Relaxed structures: P42/nmc HfO2(100) on I41/amd HfSiO4(101)

3 cells of HfO2(100) on 2 of HfSiO4(101), with [011] along [010]; the film is strained by +5.0% and +0.5% in the plane and −2.0% along its normal. The learned potential PET-MAD placed the film on the substrate, for up to three pairs of terminations. DFT then relaxed up to 6 Å on each side of the interface, with the rest of the substrate held and the rest of the film rigid, and the same atoms of each slab alone.

The strained slab of P42/nmc HfO2(100) alone (33 Hf and 66 O atoms), relaxed in r2SCAN+rVV10:
99
Lattice="-3.8999 5.2712 0 -7.1246 -5.2712 0 0 0 32" pbc="T T F"
O -5.881 -2.097 7.124
O -5.544 0.566 7.213
O -1.993 0.603 7.186
O -5.75 3.019 7.233
O -9.207 -2.195 7.283
O -9.218 0.701 7.277
Hf -7.313 -3.497 7.516
Hf -7.346 1.572 7.508
Hf -3.778 1.679 7.547
Hf -5.573 -0.949 8.725
Hf -1.9 -0.88 8.713
Hf -9.268 -0.834 8.778
O -7.224 -5.021 8.932
O -3.79 -2.358 8.943
O -7.356 0.231 9.01
O -3.741 0.263 9.018
O -7.402 -2.334 9.108
O -3.939 2.958 9.057
O -2.031 -1.459 10.709
O -9.327 -1.473 10.753
O -5.586 -1.501 10.756
Hf -7.14 -3.235 10.921
O -9.25 1.137 10.871
O -5.592 1.201 10.943
O -1.894 1.17 10.94
Hf -3.694 2.039 10.902
Hf -7.391 2.082 10.881
O -7.23 -4.757 12.545
O -7.313 -2.114 12.545
O -3.638 -2.114 12.545
Hf -9.315 -0.472 12.545
Hf -5.64 -0.472 12.545
Hf -1.965 -0.472 12.545
O -7.456 0.514 12.545
O -3.781 0.514 12.545
O -3.863 3.157 12.545
Hf -7.212 -3.165 14.291
O -9.215 -1.523 14.291
O -5.54 -1.523 14.291
O -9.296 1.12 14.29
O -5.621 1.12 14.29
O -1.946 1.12 14.29
Hf -7.437 2.106 14.291
Hf -3.762 2.106 14.291
O -5.765 3.748 14.291
O -7.23 -4.757 16.037
O -7.313 -2.114 16.037
O -3.638 -2.114 16.037
Hf -9.315 -0.472 16.037
Hf -5.64 -0.472 16.037
Hf -1.965 -0.472 16.037
O -7.456 0.514 16.037
O -3.781 0.514 16.037
O -3.863 3.157 16.037
Hf -7.212 -3.165 17.783
O -9.215 -1.523 17.783
O -5.54 -1.523 17.783
O -9.296 1.12 17.782
O -5.621 1.12 17.782
O -1.946 1.12 17.782
Hf -7.437 2.106 17.783
Hf -3.762 2.106 17.783
O -5.765 3.748 17.783
O -7.23 -4.757 19.529
O -7.313 -2.114 19.529
O -3.638 -2.114 19.529
Hf -9.315 -0.472 19.529
Hf -5.64 -0.472 19.529
Hf -1.965 -0.472 19.529
O -7.456 0.514 19.529
O -3.781 0.514 19.529
O -3.863 3.157 19.529
Hf -7.131 -3.216 21.178
O -9.238 1.167 21.167
O -5.563 1.167 21.167
O -1.888 1.167 21.167
Hf -7.356 2.056 21.178
Hf -3.681 2.056 21.178
O -9.348 -1.467 21.337
O -5.673 -1.467 21.337
O -1.998 -1.467 21.337
O -7.475 -2.354 23.028
O -3.8 -2.354 23.028
O -4.025 2.917 23.028
O -7.129 -5.019 23.106
O -7.354 0.252 23.106
O -3.679 0.252 23.106
Hf -9.209 -0.832 23.322
Hf -5.534 -0.832 23.322
Hf -1.859 -0.832 23.322
Hf -7.119 -3.55 24.567
Hf -7.344 1.721 24.567
Hf -3.669 1.721 24.567
O -9.196 0.742 24.842
O -5.521 0.742 24.842
O -1.846 0.742 24.842
O -9.415 -2.036 24.891
O -5.74 -2.036 24.891
O -5.965 3.235 24.891
